Relaxed point defects in ZnAgGaTe3 (I-42d)

Each is one defect in a periodic cell, named by the atoms that it adds and removes. Nearby atoms may have rearranged, and its site needn't be the most stable one. Unless it was free, the lattice is the bulk crystal's, which may come from another functional.

Ga in place of one Te atom (Ag16Ga17Te47Zn16, charge +2, atomic moments summing to 0.7 μB), relaxed in r2SCAN+rVV10:
96
Lattice="0 12.4627 0 12.4627 6.2314 0 3.1157 -3.1157 -18.1894" pbc="T T T"
Zn 9.254 3.115 -18.161
Zn 12.372 6.176 -18.186
Zn 6.213 6.202 -18.15
Te 13.958 4.562 -16.795
Te 10.929 1.676 -16.716
Te 7.574 4.477 -16.674
Te 10.933 7.824 -16.717
Te 4.729 7.885 -16.739
Te 7.839 10.769 -16.736
Te 13.903 10.906 -16.691
Ga 5.156 0.924 -16.181
Ag 9.26 6.158 -15.28
Ag 3.139 6.263 -15.226
Ga 6.319 9.29 -15.2
Ga 12.431 9.332 -15.169
Ag 9.357 12.47 -15.202
Ag 2.96 -0.152 -15.111
Ga 12.472 3.107 -15.139
Ga 6.064 3.015 -15.019
Te 10.996 4.719 -13.678
Te 4.902 11.027 -13.741
Te 7.818 1.613 -13.582
Te 4.688 4.72 -13.587
Te 7.767 7.778 -13.636
Te 14.023 7.877 -13.648
Te 10.981 10.906 -13.64
Te 13.994 14.049 -13.641
Ga 12.501 6.261 -12.158
Ag 3.175 9.477 -12.163
Ga 6.344 0.078 -12.058
Ga 6.237 6.263 -12.127
Ga 12.485 12.477 -12.147
Ag 3.134 3.165 -11.966
Ag 9.441 3.215 -11.994
Ag 9.362 9.361 -12.047
Te 7.723 4.781 -10.553
Te 13.989 4.771 -10.588
Te 10.986 7.721 -10.578
Te 4.724 7.793 -10.617
Te 10.97 13.933 -10.563
Te 4.744 1.484 -10.54
Te 7.757 10.972 -10.532
Te 13.951 11.019 -10.533
Zn 3.125 -0.002 -9.082
Zn 6.232 3.14 -9.084
Zn 9.366 6.247 -9.101
Zn 3.127 6.293 -9.128
Zn 6.223 9.361 -9.071
Zn 12.457 9.361 -9.089
Zn 9.353 12.474 -9.071
Zn 12.467 15.597 -9.117
Te 4.587 4.655 -7.659
Te 1.64 1.628 -7.647
Te 10.82 4.618 -7.635
Te 1.638 7.873 -7.646
Te 7.874 7.857 -7.637
Te 4.597 10.858 -7.608
Te 10.821 10.851 -7.622
Te 7.866 14.097 -7.629
Ag 6.223 6.256 -6.159
Ag 12.448 6.263 -6.172
Ag 12.453 12.499 -6.175
Ga 3.111 3.144 -6.091
Ag 6.244 12.478 -6.142
Ga 9.322 3.137 -6.042
Ga 3.108 9.354 -6.05
Ga 9.329 9.366 -6.048
Te 4.663 1.637 -4.577
Te 1.558 4.654 -4.587
Te 10.882 7.843 -4.556
Te 1.542 10.876 -4.571
Te 10.892 14.079 -4.561
Te 7.748 4.64 -4.535
Te 4.656 7.838 -4.546
Te 7.782 10.868 -4.525
Ga 6.215 9.34 -3.061
Ga 12.499 9.337 -3.134
Ga 12.454 15.596 -3.095
Ga 6.193 3.119 -3.048
Ag 3.154 6.175 -2.95
Ag 9.325 6.241 -2.956
Ag 3.175 12.425 -3.001
Ag 9.404 12.431 -2.929
Te 1.473 1.554 -1.551
Te 1.483 7.832 -1.511
Te 7.639 7.804 -1.464
Te 7.726 14.086 -1.501
Te 10.968 17.068 -1.492
Te 4.672 4.541 -1.377
Te 10.986 10.728 -1.447
Te 4.732 10.81 -1.448
Zn 12.009 12.802 -0.384
Zn 6.303 12.408 -0.086
Zn 12.472 18.66 -0.066
Zn 3.09 2.895 -0.01
Zn 9.281 15.64 -0.016

Ga in place of one Te atom (Ag16Ga17Te47Zn16, charge -2, atomic moments summing to 0.5 μB), relaxed in r2SCAN+rVV10:
96
Lattice="0 12.4627 0 12.4627 6.2314 0 3.1157 -3.1157 -18.1894" pbc="T T T"
Zn 9.36 3.11 -18.172
Zn 6.208 6.231 -18.181
Zn 12.464 6.223 -18.173
Zn 3.171 9.273 -18.162
Zn 9.327 9.372 -18.164
Zn 12.488 12.464 -18.175
Zn 6.288 -0.027 -18.137
Zn 3.148 3.078 -18.144
Te 13.966 4.558 -16.759
Te 4.744 1.59 -16.666
Te 10.98 1.633 -16.713
Te 7.725 4.579 -16.738
Te 4.811 7.877 -16.716
Te 10.969 7.872 -16.724
Te 7.709 10.777 -16.693
Te 13.969 10.805 -16.711
Ag 3.164 6.244 -15.286
Ag 9.275 12.505 -15.264
Ag 3.073 -0.048 -15.206
Ag 9.346 6.219 -15.243
Ga 6.271 3.093 -15.106
Ga 12.496 3.105 -15.13
Ga 12.429 9.369 -15.109
Ga 6.008 9.564 -14.887
Te 7.724 7.779 -13.681
Te 7.708 1.552 -13.595
Te 4.738 4.674 -13.64
Te 10.984 4.672 -13.646
Te 13.972 7.817 -13.649
Ga 4.357 10.903 -13.649
Te 10.876 10.912 -13.642
Te 13.983 13.982 -13.641
Ga 5.99 12.24 -12.378
Ga 6.273 6.248 -12.173
Ga 12.492 6.234 -12.155
Ga 12.429 12.448 -12.173
Ag 9.341 3.128 -12.053
Ag 3.079 9.388 -12.079
Ag 3.162 3.089 -12.01
Ag 9.282 9.314 -12.023
Te 4.81 1.476 -10.559
Te 10.985 7.715 -10.571
Te 4.754 7.759 -10.611
Te 7.71 11.036 -10.592
Te 13.974 11.004 -10.582
Te 10.968 13.945 -10.561
Te 7.727 4.762 -10.542
Te 13.966 4.78 -10.529
Zn 3.162 0.075 -9.131
Zn 6.213 3.12 -9.093
Zn 9.363 6.239 -9.112
Zn 3.149 6.269 -9.146
Zn 6.289 9.386 -9.139
Zn 12.489 9.357 -9.113
Zn 9.329 12.444 -9.127
Zn 12.462 15.589 -9.107
Te 4.593 10.85 -7.658
Te 1.646 1.623 -7.623
Te 4.58 4.639 -7.63
Te 10.822 4.616 -7.622
Te 1.652 7.855 -7.65
Te 7.884 7.853 -7.634
Te 10.834 10.846 -7.643
Te 7.884 14.087 -7.632
Ag 6.242 6.237 -6.153
Ag 6.236 12.459 -6.164
Ag 12.481 12.463 -6.165
Ag 12.47 6.23 -6.142
Ga 9.366 9.348 -6.055
Ga 3.129 9.358 -6.071
Ga 3.122 3.126 -6.048
Ga 9.341 15.578 -6.044
Te 4.679 7.85 -4.558
Te 7.799 10.85 -4.555
Te 10.919 14.072 -4.561
Te 4.687 1.613 -4.55
Te 1.555 4.616 -4.54
Te 7.781 4.618 -4.539
Te 10.916 7.845 -4.537
Te 1.567 10.841 -4.546
Ga 6.235 3.111 -3.027
Ag 3.127 6.235 -2.959
Ga 12.476 9.337 -3.02
Ga 6.225 9.358 -3.049
Ag 9.362 12.463 -2.953
Ga 12.473 15.56 -3.041
Ag 9.342 6.238 -2.948
Ag 3.115 12.472 -2.946
Te 4.758 4.619 -1.458
Te 1.474 7.822 -1.463
Te 7.7 7.856 -1.467
Te 4.758 10.844 -1.462
Te 7.726 14.078 -1.459
Te 10.993 17.074 -1.478
Te 1.486 1.618 -1.44
Te 10.992 10.843 -1.45

Ga in place of one Ag atom (Ag15Ga17Te48Zn16, charge +2), relaxed in r2SCAN+rVV10:
96
Lattice="0 12.4627 0 12.4627 6.2314 0 3.1157 -3.1157 -18.1894" pbc="T T T"
Zn 3.116 3.115 -18.185
Zn 9.372 3.106 -18.184
Zn 9.326 9.354 -18.182
Te 13.968 4.615 -16.766
Te 4.723 7.843 -16.769
Te 4.717 1.613 -16.715
Te 10.991 1.628 -16.693
Te 7.739 4.571 -16.722
Te 10.959 7.886 -16.721
Te 7.697 10.832 -16.7
Te 13.972 10.844 -16.716
Ag 9.351 6.225 -15.262
Ag 3.094 -0.019 -15.232
Ga 6.224 3.099 -15.169
Ga 12.457 3.198 -15.19
Ag 3.138 6.239 -15.236
Ga 6.238 9.258 -15.194
Ga 12.468 9.36 -15.165
Ag 9.349 12.454 -15.242
Te 7.688 1.506 -13.652
Te 4.717 4.655 -13.654
Te 13.977 7.8 -13.656
Te 10.925 4.648 -13.637
Te 7.771 7.805 -13.643
Te 4.675 10.849 -13.608
Te 11.009 10.952 -13.644
Te 14.024 14.069 -13.611
Ga 6.244 6.22 -12.232
Ga 12.452 6.234 -12.228
Ag 9.256 3.108 -12.051
Ga 3.117 9.345 -12.072
Ag 9.432 9.349 -12.053
Ga 6.232 12.468 -12.063
Ga 12.465 12.456 -12.058
Ag 3.115 3.113 -12.042
Te 14.023 4.701 -10.61
Te 7.684 4.798 -10.561
Te 11.012 7.66 -10.562
Te 4.678 7.758 -10.615
Te 7.765 10.964 -10.572
Te 10.931 13.96 -10.568
Te 4.731 1.495 -10.538
Te 13.97 10.967 -10.536
Zn 3.175 0.005 -9.058
Zn 6.239 3.133 -9.065
Zn 3.061 6.234 -9.057
Zn 9.346 6.231 -9.104
Zn 12.459 9.329 -9.069
Zn 6.258 9.408 -9.06
Zn 9.346 12.46 -9.067
Zn 12.433 15.521 -9.057
Te 1.646 1.597 -7.637
Te 4.584 4.633 -7.641
Te 10.828 4.622 -7.648
Te 7.864 7.845 -7.649
Te 1.634 7.86 -7.598
Te 4.595 10.837 -7.6
Te 10.82 10.832 -7.632
Te 7.88 14.093 -7.631
Ag 6.23 6.237 -6.147
Ag 12.458 6.23 -6.143
Ag 6.242 12.483 -6.145
Ag 12.446 12.452 -6.14
Ga 3.114 3.117 -6.044
Ga 3.119 9.346 -5.993
Ga 9.33 9.351 -6.037
Ga 9.363 15.58 -6.036
Te 4.681 1.62 -4.554
Te 1.555 4.62 -4.556
Te 7.794 4.629 -4.559
Te 10.897 7.841 -4.558
Te 4.683 7.829 -4.53
Te 1.545 10.856 -4.536
Te 7.781 10.861 -4.546
Te 10.902 14.064 -4.545
Ga 6.241 3.124 -3.055
Ga 12.448 9.354 -3.059
Ag 9.34 6.24 -2.955
Ga 6.232 9.353 -3.043
Ag 3.119 12.472 -2.961
Ga 12.461 15.562 -3.046
Ag 3.119 6.211 -2.947
Ag 9.327 12.479 -2.943
Te 1.474 1.624 -1.484
Te 4.769 4.613 -1.453
Te 1.481 7.831 -1.469
Te 7.708 7.851 -1.462
Te 4.749 10.852 -1.465
Te 10.983 10.865 -1.473
Te 10.981 17.076 -1.481
Te 7.695 14.086 -1.449
Zn 3.105 3.121 -0.024
Zn 12.463 6.231 -0.043
Zn 3.139 9.313 -0.03
Zn 9.33 9.381 -0.034
Zn 9.356 15.581 -0.018

Ga in place of one Zn atom (Ag16Ga17Te48Zn15, charge -1), relaxed in r2SCAN+rVV10:
96
Lattice="0 12.4627 0 12.4627 6.2314 0 3.1157 -3.1157 -18.1894" pbc="T T T"
Zn 6.247 0.012 -18.178
Zn 9.377 3.063 -18.15
Zn 15.554 3.187 -18.172
Zn 12.551 12.5 -18.187
Te 4.747 1.647 -16.723
Te 11.014 1.604 -16.712
Te 13.915 4.634 -16.717
Te 10.954 7.897 -16.724
Te 7.73 10.818 -16.729
Te 13.975 10.79 -16.725
Te 7.821 4.448 -16.591
Te 4.632 7.992 -16.634
Ag 3.131 0.001 -15.251
Ag 3.13 6.189 -15.249
Ag 9.364 6.247 -15.238
Ag 9.351 12.455 -15.247
Ga 6.275 3.039 -15.076
Ga 12.469 3.115 -15.13
Ga 12.467 9.343 -15.131
Ga 6.198 9.391 -15.117
Te 7.718 7.795 -13.659
Te 13.966 13.993 -13.65
Te 7.752 1.486 -13.573
Te 4.747 4.654 -13.646
Te 10.965 4.675 -13.629
Te 13.972 7.778 -13.642
Te 4.72 10.935 -13.599
Te 10.951 10.895 -13.637
Ga 6.228 6.231 -12.155
Ag 3.116 3.118 -12.061
Ga 12.481 6.213 -12.135
Ag 3.104 9.33 -12.06
Ag 9.341 9.332 -12.051
Ga 6.236 12.437 -12.074
Ga 12.442 12.47 -12.144
Ag 9.351 3.113 -12.046
Te 7.721 4.753 -10.572
Te 4.73 7.704 -10.563
Te 10.964 7.693 -10.567
Te 13.953 10.983 -10.58
Te 4.704 1.478 -10.545
Te 13.968 4.734 -10.541
Te 7.73 10.936 -10.515
Te 10.952 13.936 -10.543
Zn 3.11 -0.01 -9.077
Zn 6.199 3.129 -9.12
Zn 3.097 6.232 -9.117
Zn 9.337 6.225 -9.108
Zn 6.229 9.31 -9.062
Zn 12.466 9.34 -9.12
Zn 9.334 12.451 -9.091
Zn 12.448 15.576 -9.082
Te 10.846 10.844 -7.654
Te 7.824 14.078 -7.671
Te 1.631 1.619 -7.635
Te 4.576 4.631 -7.646
Te 10.794 4.61 -7.637
Te 1.635 7.846 -7.63
Te 7.887 7.832 -7.615
Te 4.589 10.833 -7.618
Ag 12.46 6.215 -6.166
Ga 3.109 3.127 -6.053
Ga 9.283 3.108 -6.085
Ag 6.205 6.242 -6.145
Ga 9.39 9.345 -6.065
Ag 6.226 12.466 -6.138
Ag 12.456 12.463 -6.139
Ga 3.107 9.342 -6.039
Te 4.668 1.626 -4.552
Te 7.78 4.641 -4.56
Te 10.923 7.827 -4.55
Te 1.53 10.828 -4.552
Te 7.829 10.846 -4.596
Te 10.84 14.078 -4.604
Te 1.556 4.631 -4.542
Te 4.669 7.858 -4.53
Ga 6.236 3.131 -3.056
Ga 6.268 9.383 -3.089
Ga 12.459 9.351 -3.054
Ga 12.405 15.539 -3.09
Ag 3.055 12.479 -2.985
Ag 9.336 12.468 -2.955
Ag 3.109 6.248 -2.928
Ag 9.339 6.242 -2.943
Te 4.932 11.044 -1.623
Te 1.48 1.644 -1.459
Te 4.76 4.621 -1.463
Te 1.345 7.789 -1.525
Te 7.664 7.839 -1.47
Te 10.934 10.802 -1.476
Te 7.783 14.168 -1.47
Te 11.026 17.114 -1.479
Zn 9.291 9.336 -0.011
Ga 3.196 9.385 -0.029
Zn 12.425 12.4 -0.029
Zn 6.319 12.554 -0.019

Ga in place of one Zn atom (Ag36Ga37Te108Zn35, charge +1), relaxed in r2SCAN+rVV10:
216
Lattice="18.6941 0 0 0 18.6941 0 9.347 9.347 18.1894" pbc="T T T"
Zn 3.133 3.133 0.044
Zn 9.35 3.122 0.002
Zn 6.232 6.23 -0.002
Zn 3.12 9.349 -0.002
Zn 9.348 9.35 0.001
Zn 15.577 9.35 0
Zn 12.463 12.461 0
Zn 9.345 15.575 0.003
Zn 15.559 15.555 0.04
Zn 12.443 18.692 0.003
Te 4.626 1.47 1.46
Te 10.839 1.475 1.469
Te 17.075 1.472 1.478
Te 14.087 4.748 1.468
Te 1.612 4.764 1.466
Te 7.852 4.759 1.467
Te 4.614 7.705 1.463
Te 10.849 7.704 1.463
Te 17.077 7.706 1.461
Te 1.618 10.988 1.461
Te 7.844 10.989 1.465
Te 14.079 10.988 1.466
Te 4.609 13.944 1.463
Te 10.844 13.934 1.465
Te 17.084 13.926 1.462
Te 1.622 17.222 1.477
Te 7.853 17.219 1.469
Te 14.074 17.22 1.463
Ag 12.463 3.112 2.947
Ag 6.233 9.344 2.948
Ag 12.463 9.344 2.949
Ag 18.696 9.346 2.944
Ag 6.233 15.577 2.945
Ag 18.684 15.572 2.948
Ag 6.24 3.12 2.952
Ag 18.71 3.117 2.953
Ga 15.578 6.235 3.05
Ga 3.116 12.456 3.048
Ag 12.458 15.569 2.953
Ga 3.122 6.239 3.059
Ga 9.352 6.232 3.054
Ga 9.344 12.457 3.053
Ga 15.573 12.451 3.058
Ga 15.565 18.64 3.083
Ga 3.134 18.745 3.082
Ga 9.346 18.692 3.057
Te 4.624 4.674 4.549
Te 10.858 4.67 4.549
Te 17.081 4.662 4.54
Te 7.842 7.787 4.549
Te 14.071 7.785 4.55
Te 20.302 7.789 4.549
Te 4.623 10.905 4.547
Te 10.853 10.903 4.548
Te 17.088 10.901 4.548
Te 7.838 14.018 4.549
Te 20.308 14.027 4.54
Te 4.609 17.132 4.535
Te 10.855 17.133 4.549
Te 14.087 20.25 4.538
Te 14.071 14.014 4.55
Te 17.096 17.124 4.567
Te 7.841 20.25 4.552
Te 20.298 20.259 4.569
Ga 9.351 3.114 6.049
Ga 3.116 9.347 6.048
Ga 9.347 9.345 6.047
Ga 15.579 9.343 6.048
Ga 9.344 15.575 6.047
Ga 3.124 3.129 6.062
Ga 15.582 3.111 6.057
Ag 18.691 6.226 6.146
Ag 18.695 12.465 6.145
Ga 3.112 15.578 6.056
Ga 15.572 15.562 6.057
Ag 6.226 18.69 6.147
Ag 12.466 18.692 6.147
Ag 6.235 6.232 6.153
Ag 12.461 6.229 6.153
Ag 6.231 12.46 6.152
Ag 12.457 12.457 6.154
Ag 18.694 18.692 6.165
Te 7.854 4.589 7.629
Te 14.081 4.588 7.629
Te 20.313 4.596 7.635
Te 4.612 7.87 7.63
Te 10.843 7.87 7.631
Te 17.077 7.866 7.63
Te 7.851 10.819 7.628
Te 14.083 10.819 7.629
Te 20.31 10.823 7.625
Te 4.612 14.099 7.631
Te 10.84 14.099 7.63
Te 17.076 14.095 7.635
Te 7.848 17.052 7.628
Te 14.084 17.051 7.628
Te 20.314 17.053 7.635
Te 4.613 20.332 7.633
Te 10.847 20.33 7.631
Te 17.076 20.33 7.638
Zn 9.349 6.23 9.094
Zn 15.58 6.227 9.095
Zn 21.812 6.234 9.1
Zn 6.231 9.348 9.087
Zn 12.463 9.345 9.089
Zn 18.695 9.347 9.092
Zn 9.343 12.46 9.093
Zn 15.577 12.457 9.097
Zn 21.804 12.46 9.094
Zn 6.229 15.579 9.092
Zn 12.462 15.576 9.089
Zn 18.693 15.577 9.094
Zn 9.347 18.691 9.097
Zn 15.578 18.689 9.099
Zn 21.809 18.694 9.1
Zn 6.234 21.813 9.093
Zn 12.464 21.808 9.093
Zn 18.696 21.811 9.094
Te 7.709 7.734 10.55
Te 13.944 7.734 10.553
Te 20.175 7.736 10.56
Te 10.99 10.965 10.552
Te 17.219 10.962 10.561
Te 23.447 10.961 10.55
Te 7.706 13.963 10.556
Te 13.941 13.966 10.556
Te 20.17 13.964 10.558
Te 10.991 17.191 10.559
Te 17.223 17.195 10.559
Te 23.454 17.198 10.559
Te 7.709 20.199 10.559
Te 13.941 20.194 10.556
Te 20.17 20.195 10.557
Te 10.99 23.427 10.559
Te 17.224 23.428 10.559
Te 23.453 23.428 10.561
Ag 9.347 9.35 12.024
Ag 21.815 9.349 12.045
Ag 15.575 9.35 12.043
Ag 9.349 15.576 12.042
Ag 15.581 15.583 12.039
Ag 21.807 15.586 12.036
Ag 9.346 21.816 12.042
Ag 15.584 21.809 12.035
Ag 21.809 21.811 12.037
Ga 6.236 6.24 12.131
Ga 12.466 12.462 12.13
Ga 18.696 12.465 12.139
Ga 24.91 12.471 12.125
Ga 12.469 18.693 12.138
Ga 18.699 18.695 12.14
Ga 24.929 18.699 12.14
Ga 12.479 24.92 12.128
Ga 18.702 24.927 12.139
Te 10.916 7.747 13.621
Te 17.142 7.739 13.637
Te 23.379 7.735 13.648
Te 7.778 10.952 13.621
Te 14.013 10.963 13.649
Te 20.25 10.958 13.643
Te 17.138 13.971 13.639
Te 23.367 13.971 13.637
Te 7.789 17.189 13.64
Te 14.02 17.187 13.643
Te 20.253 17.191 13.642
Te 10.909 20.199 13.634
Te 17.14 20.199 13.637
Te 23.371 20.203 13.637
Te 14.024 23.419 13.639
Te 20.254 23.42 13.642
Te 10.909 13.955 13.651
Te 7.785 23.433 13.65
Ga 9.296 12.48 15.107
Ga 15.585 12.468 15.14
Ga 21.802 12.474 15.132
Ga 9.349 18.699 15.131
Ga 15.581 18.697 15.135
Ga 21.81 18.701 15.136
Ga 9.394 24.913 15.104
Ga 15.589 24.924 15.128
Ga 21.805 24.931 15.139
Ag 12.469 9.336 15.238
Ag 18.691 9.35 15.245
Ag 24.916 9.37 15.24
Ag 12.458 15.581 15.245
Ag 18.69 15.583 15.242
Ag 24.917 15.586 15.237
Ag 12.468 21.805 15.235
Ag 18.693 21.81 15.241
Ag 24.924 21.811 15.242
Te 10.82 10.969 16.71
Te 17.057 10.973 16.724
Te 23.273 10.962 16.729
Te 14.091 13.953 16.724
Te 20.332 13.963 16.723
Te 26.567 13.967 16.724
Te 10.822 17.207 16.719
Te 17.05 17.2 16.724
Te 23.284 17.202 16.723
Te 14.103 20.191 16.723
Te 20.335 20.194 16.724
Te 26.563 20.186 16.719
Te 10.821 23.426 16.721
Te 17.053 23.432 16.72
Te 23.29 23.435 16.72
Te 14.11 26.427 16.723
Te 20.328 26.42 16.726
Te 26.562 26.419 16.71
Zn 12.482 24.908 18.148
Ga 9.346 9.346 18.186
Zn 15.599 9.344 18.184
Zn 24.911 12.481 18.152
Zn 9.351 15.593 18.183
Zn 21.813 15.577 18.185
Zn 9.347 21.794 18.18
Zn 15.58 21.81 18.182

One Ag vacancy (Ag35Ga36Te108Zn36, charge -1), relaxed in r2SCAN+rVV10:
215
Lattice="18.6941 0 0 0 18.6941 0 9.347 9.347 18.1894" pbc="T T T"
Zn 3.1 3.102 0.021
Zn 9.342 3.105 0.007
Zn 15.601 3.097 0.02
Zn 6.216 6.224 0.008
Zn 12.474 6.22 0.008
Zn 18.7 6.208 0.019
Zn 3.101 9.35 0.013
Zn 9.34 9.341 0.01
Zn 15.583 9.339 0.011
Zn 6.215 12.463 0.009
Zn 12.47 12.462 0.002
Zn 18.68 12.49 0.018
Zn 3.095 15.603 0.017
Zn 9.342 15.582 0.002
Zn 15.583 15.583 0.016
Zn 6.206 18.695 0.024
Zn 12.49 18.682 0.017
Zn 18.685 18.685 0.031
Te 4.585 1.469 1.495
Te 10.849 1.467 1.464
Te 17.087 1.477 1.495
Te 1.595 4.718 1.504
Te 7.847 4.756 1.469
Te 14.096 4.755 1.467
Te 4.599 7.7 1.473
Te 10.848 7.7 1.469
Te 17.08 7.696 1.471
Te 1.614 11.006 1.472
Te 7.844 10.989 1.471
Te 14.093 10.995 1.471
Te 4.604 13.945 1.461
Te 10.843 13.936 1.465
Te 17.09 13.973 1.503
Te 1.603 17.214 1.498
Te 7.845 17.221 1.47
Te 14.11 17.22 1.493
Ag 6.225 3.114 2.949
Ag 12.469 3.114 2.946
Ag 12.472 9.345 2.946
Ag 18.698 9.347 2.946
Ag 12.469 15.574 2.947
Ag 6.222 9.347 2.951
Ag 6.226 15.578 2.951
Ag 18.787 3.006 3.058
Ga 3.104 6.214 3.057
Ga 9.346 6.227 3.057
Ga 15.596 6.215 3.069
Ga 3.105 12.488 3.067
Ga 9.346 12.462 3.056
Ga 15.585 12.478 3.06
Ag 18.593 15.68 3.059
Ga 3.06 18.727 3.112
Ga 9.348 18.691 3.057
Ga 15.634 18.657 3.112
Te 17.098 4.646 4.543
Te 10.856 4.67 4.548
Te 4.616 10.91 4.548
Te 10.859 10.902 4.549
Te 20.294 14.052 4.544
Te 4.613 17.129 4.543
Te 14.081 20.257 4.543
Te 4.601 4.654 4.552
Te 7.836 7.787 4.551
Te 14.076 7.783 4.55
Te 20.301 7.786 4.553
Te 17.088 10.904 4.551
Te 7.838 14.017 4.552
Te 14.096 14.042 4.556
Te 10.857 17.132 4.552
Te 7.839 20.249 4.552
Te 17.183 17.312 4.74
Te 20.205 20.075 4.738
Ga 9.347 3.112 6.049
Ga 3.114 9.347 6.046
Ga 9.347 9.345 6.048
Ga 15.579 9.346 6.048
Ga 9.347 15.577 6.05
Ga 15.633 15.627 6.015
Ga 21.757 21.761 6.004
Ag 6.22 6.219 6.146
Ag 12.475 12.472 6.143
Ag 18.698 12.479 6.148
Ga 21.755 15.642 6.085
Ga 15.632 21.752 6.08
Ag 12.475 6.214 6.159
Ag 18.692 6.214 6.152
Ag 6.215 12.472 6.16
Ag 6.214 18.693 6.151
Ag 12.478 18.692 6.152
Te 20.166 17.18 7.475
Te 17.221 20.207 7.464
Te 7.849 4.59 7.631
Te 14.104 4.566 7.626
Te 20.315 4.575 7.63
Te 4.615 7.871 7.629
Te 10.85 7.866 7.627
Te 17.078 7.869 7.629
Te 7.846 10.824 7.628
Te 14.081 10.822 7.631
Te 20.311 10.824 7.629
Te 4.587 14.124 7.623
Te 10.847 14.099 7.632
Te 17.077 14.114 7.638
Te 14.096 17.049 7.635
Te 7.846 17.052 7.63
Te 4.597 20.337 7.627
Te 10.848 20.332 7.631
Zn 18.747 15.631 9.039
Zn 21.739 18.647 9.014
Zn 15.66 18.737 9.017
Zn 18.644 21.752 9.023
Zn 9.349 6.229 9.093
Zn 15.577 6.222 9.091
Zn 21.804 6.218 9.08
Zn 6.232 9.345 9.094
Zn 12.464 9.346 9.095
Zn 18.696 9.346 9.094
Zn 9.348 12.461 9.095
Zn 15.585 12.471 9.091
Zn 21.812 12.468 9.095
Zn 6.222 15.573 9.09
Zn 12.471 15.583 9.091
Zn 9.348 18.692 9.094
Zn 6.221 21.799 9.081
Zn 12.472 21.809 9.097
Te 20.17 13.976 10.542
Te 17.223 17.19 10.548
Te 23.427 17.201 10.526
Te 13.968 20.182 10.53
Te 20.168 20.196 10.542
Te 17.223 23.407 10.533
Te 7.71 7.728 10.557
Te 13.941 7.727 10.559
Te 20.174 7.725 10.556
Te 10.991 10.965 10.561
Te 17.222 10.967 10.561
Te 23.455 10.965 10.56
Te 7.707 13.962 10.557
Te 13.938 13.961 10.564
Te 10.991 17.194 10.562
Te 7.705 20.194 10.557
Te 10.991 23.425 10.56
Te 23.455 23.427 10.556
Ag 9.346 9.35 12.039
Ag 15.58 9.349 12.043
Ag 21.807 9.35 12.04
Ag 9.342 15.584 12.044
Ag 15.583 15.588 12.037
Ag 21.81 15.585 12.036
Ag 9.346 21.809 12.042
Ag 15.578 21.81 12.035
Ag 21.805 21.806 12.031
Ga 12.468 12.466 12.145
Ga 18.702 12.477 12.133
Ga 24.931 12.464 12.144
Ga 12.486 18.699 12.126
Ga 18.697 18.694 12.117
Ga 24.907 18.688 12.12
Ga 12.466 24.926 12.143
Ga 18.69 24.907 12.123
Ga 24.926 24.922 12.139
Te 10.907 7.74 13.637
Te 17.142 7.729 13.635
Te 23.371 7.739 13.637
Te 7.793 10.958 13.644
Te 14.022 10.958 13.645
Te 20.251 10.965 13.642
Te 10.905 13.97 13.641
Te 17.138 13.973 13.642
Te 23.37 13.972 13.638
Te 7.778 17.197 13.639
Te 14.023 17.19 13.646
Te 20.249 17.191 13.642
Te 10.917 20.197 13.635
Te 17.144 20.201 13.636
Te 23.367 20.2 13.637
Te 7.791 23.421 13.645
Te 14.021 23.418 13.642
Te 20.254 23.418 13.641
Ga 9.353 12.463 15.145
Ga 15.579 12.469 15.142
Ga 21.817 12.467 15.143
Ga 9.348 18.7 15.139
Ga 15.585 18.703 15.137
Ga 21.808 18.696 15.137
Ga 9.347 24.936 15.141
Ga 15.575 24.931 15.141
Ga 21.813 24.929 15.139
Ag 18.69 9.348 15.246
Ag 24.924 9.348 15.243
Ag 12.457 9.352 15.244
Ag 12.46 15.581 15.247
Ag 24.926 15.578 15.247
Ag 12.458 21.814 15.249
Ag 18.692 21.811 15.249
Ag 24.924 21.809 15.245
Ag 18.694 15.581 15.25
Te 10.811 10.955 16.732
Te 17.038 10.958 16.732
Te 23.292 10.968 16.729
Te 14.089 13.951 16.733
Te 20.333 13.955 16.731
Te 26.565 13.957 16.727
Te 10.813 17.19 16.732
Te 17.043 17.193 16.731
Te 23.283 17.198 16.727
Te 14.096 20.187 16.728
Te 20.333 20.189 16.733
Te 26.567 20.197 16.736
Te 10.819 23.436 16.725
Te 17.044 23.427 16.728
Te 23.291 23.433 16.728
Te 14.095 26.425 16.727
Te 20.342 26.427 16.731
Te 26.563 26.426 16.727
